Relaxed crystal structures

ZnInGeN3 (P21), relaxed in r2SCAN:
{"group": "P2_1", "cell": {"a": 6.637, "b": 5.357, "c": 8.701, "beta": 100.31}, "sites": [["Ge", "2a", 0.1333, 0, 0.0436], ["Zn", "2a", 0.6373, 0.0026, 0.0485], ["Ge", "2a", 0.6974, 0.5114, 0.2687], ["Zn", "2a", 0.1936, 0.5055, 0.2624], ["In", "2a", 0.4702, 0.0064, 0.3842], ["In", "2a", 0.9744, 0.0083, 0.38], ["N", "2a", 0.1195, 0.3536, 0.0448], ["N", "2a", 0.6552, 0.3928, 0.0619], ["N", "2a", 0.6934, 0.8562, 0.2671], ["N", "2a", 0.1931, 0.883, 0.2462], ["N", "2a", 0.4858, 0.4069, 0.3705], ["N", "2a", 0.9542, 0.4093, 0.3763]]}

Sn3Ge3N8 (R-3m), relaxed in r2SCAN:
{"group": "R-3m", "cell": {"a": 6.115, "c": 14.943}, "sites": [["Ge", "3a", 0, 0, 0], ["Ge", "6c", 0, 0, 0.3724], ["Sn", "9d", 0.5, 0, 0.5], ["N", "6c", 0, 0, 0.247], ["N", "18h", 0.159, 0.841, 0.0801]]}

Sn3Ge3N8 (R-3m), relaxed in r2SCAN:
{"group": "R-3m", "cell": {"a": 6.091, "c": 15.098}, "sites": [["Sn", "3a", 0, 0, 0], ["Sn", "6c", 0, 0, 0.3773], ["Ge", "9d", 0.5, 0, 0.5], ["N", "6c", 0, 0, 0.2375], ["N", "18h", 0.1517, 0.8483, 0.0934]]}

Cd2InGaGe2N6 (P21), relaxed in r2SCAN:
{"group": "P2_1", "cell": {"a": 6.833, "b": 5.448, "c": 8.674, "beta": 101.76}, "sites": [["Ge", "2a", 0.889, -0.0031, 0.0488], ["Cd", "2a", 0.3891, -0.004, 0.0471], ["Ge", "2a", 0.4318, 0.503, 0.2845], ["Cd", "2a", 0.9322, 0.5007, 0.2715], ["Ga", "2a", 0.7029, 0.0024, 0.3796], ["In", "2a", 0.2204, 0.0008, 0.3895], ["N", "2a", 0.9171, 0.3343, 0.0316], ["N", "2a", 0.3596, 0.4065, 0.0725], ["N", "2a", 0.454, 0.8426, 0.2899], ["N", "2a", 0.9146, 0.9179, 0.265], ["N", "2a", 0.678, 0.3597, 0.372], ["N", "2a", 0.2406, 0.3995, 0.3995]]}

Cd4SnGe3N8 (P1), relaxed in r2SCAN:
{"group": "P1", "cell": {"a": 5.727, "b": 6.966, "c": 5.501, "alpha": 89.96, "beta": 89.98, "gamma": 90.23}, "sites": [["Cd", "1a", 0.079, 0.624, 0], ["Cd", "1a", 0.9068, 0.3821, 0.4944], ["Cd", "1a", 0.5734, 0.8676, -0.0036], ["Cd", "1a", 0.4241, 0.1214, 0.4938], ["Sn", "1a", 0.0627, 0.1262, 0.0001], ["Ge", "1a", 0.9244, 0.867, 0.5024], ["Ge", "1a", 0.5619, 0.381, -0.0044], ["Ge", "1a", 0.4246, 0.6244, 0.4967], ["N", "1a", 0.0428, 0.0926, 0.3714], ["N", "1a", 0.9338, 0.8873, 0.8364], ["N", "1a", 0.5375, 0.4087, 0.3346], ["N", "1a", 0.4379, 0.5914, 0.8342], ["N", "1a", 0.1098, 0.6574, 0.4078], ["N", "1a", 0.8721, 0.3625, 0.9046], ["N", "1a", 0.6092, 0.8379, 0.4078], ["N", "1a", 0.408, 0.1558, 0.9058]]}

CdZn3In4Ge4N12 (P1), relaxed in r2SCAN:
{"group": "P1", "cell": {"a": 6.714, "b": 5.407, "c": 8.723, "alpha": 89.91, "beta": 100.14, "gamma": 89.92}, "sites": [["Ge", "1a", 0.1333, 0, 0.0436], ["Ge", "1a", 0.871, 0.5033, 0.9566], ["Cd", "1a", 0.6348, 0.008, 0.0474], ["Zn", "1a", 0.3587, 0.5044, 0.9508], ["Ge", "1a", 0.7004, 0.5154, 0.2756], ["Ge", "1a", 0.2986, 0.0115, 0.73], ["Zn", "1a", 0.1953, 0.507, 0.2636], ["Zn", "1a", 0.8084, 0.007, 0.7348], ["In", "1a", 0.4679, 0.0089, 0.3891], ["In", "1a", 0.5303, 0.5076, 0.6189], ["In", "1a", 0.9791, 0.0115, 0.3818], ["In", "1a", 0.0264, 0.5104, 0.621], ["N", "1a", 0.1189, 0.3518, 0.0464], ["N", "1a", 0.8936, 0.8494, 0.9489], ["N", "1a", 0.656, 0.426, 0.0637], ["N", "1a", 0.3295, 0.8864, 0.9324], ["N", "1a", 0.6996, 0.8537, 0.2892], ["N", "1a", 0.3055, 0.3546, 0.7328], ["N", "1a", 0.1952, 0.8835, 0.2466], ["N", "1a", 0.8075, 0.3831, 0.7545], ["N", "1a", 0.4865, 0.4061, 0.3728], ["N", "1a", 0.5134, 0.9061, 0.6338], ["N", "1a", 0.9563, 0.4084, 0.3776], ["N", "1a", 0.0471, 0.9087, 0.6225]]}

Cd2InGaGe2N6 (P1), relaxed in r2SCAN:
{"group": "P1", "cell": {"a": 6.835, "b": 5.437, "c": 8.627, "alpha": 89.98, "beta": 80.54, "gamma": 90.03}, "sites": [["Ge", "1a", 0.8646, 0.997, 0.0488], ["Ge", "1a", 0.1294, 0.4976, 0.9582], ["Cd", "1a", 0.3671, 0.9949, 0.0581], ["Cd", "1a", 0.6399, 0.4933, 0.9462], ["Ge", "1a", 0.3011, 0.499, 0.2868], ["Ge", "1a", 0.7186, -0.0002, 0.7149], ["Cd", "1a", 0.8034, 0.4971, 0.281], ["Cd", "1a", 0.2056, -0.0039, 0.7294], ["Ga", "1a", 0.5327, -0.0014, 0.3869], ["Ga", "1a", 0.984, 0.4993, 0.6205], ["In", "1a", 0.0315, -0.0026, 0.3857], ["In", "1a", 0.4817, 0.4978, 0.6121], ["N", "1a", 0.8986, 0.336, 0.0413], ["N", "1a", 0.0999, 0.8375, 0.9729], ["N", "1a", 0.3301, 0.4105, 0.0729], ["N", "1a", 0.6699, 0.9102, 0.928], ["N", "1a", 0.3183, 0.8394, 0.3051], ["N", "1a", 0.7318, 0.3415, 0.698], ["N", "1a", 0.7882, 0.9121, 0.2604], ["N", "1a", 0.1932, 0.4146, 0.7454], ["N", "1a", 0.5007, 0.3542, 0.3775], ["N", "1a", 0.9517, 0.8549, 0.6182], ["N", "1a", 0.0612, 0.3927, 0.4025], ["N", "1a", 0.5155, 0.8954, 0.6086]]}

Cd2InGaGe2N6 (Pna21), relaxed in r2SCAN:
{"group": "Pna2_1", "cell": {"a": 17.019, "b": 6.838, "c": 5.434}, "sites": [["Ge", "4a", 0.0225, 0.1243, 0.0008], ["Cd", "4a", 0.0275, 0.6223, -0.0029], ["Ge", "4a", 0.1433, 0.6407, 0.503], ["Cd", "4a", 0.1376, 0.1394, 0.5002], ["Ga", "4a", 0.1907, 0.388, 0.0027], ["In", "4a", 0.194, 0.8907, 0.0008], ["N", "4a", 0.0163, 0.0937, 0.3405], ["N", "4a", 0.0371, 0.6565, 0.4122], ["N", "4a", 0.1515, 0.6219, 0.8442], ["N", "4a", 0.1284, 0.1567, 0.9173], ["N", "4a", 0.188, 0.421, 0.3592], ["N", "4a", 0.2004, 0.8578, 0.3975]]}

Cd2InGaGe2N6 (I-42d), relaxed in r2SCAN:
{"group": "I-42d", "cell": {"a": 4.867, "c": 26.597}, "sites": [["In", "4a", 0, 0, 0], ["Ga", "4b", 0, 0, 0.5], ["Cd", "8c", 0, 0, 0.3333], ["Ge", "8c", 0, 0, 0.166], ["N", "8d", 0.1872, 0.25, 0.125], ["N", "16e", 0.2356, 0.6953, 0.0418]]}
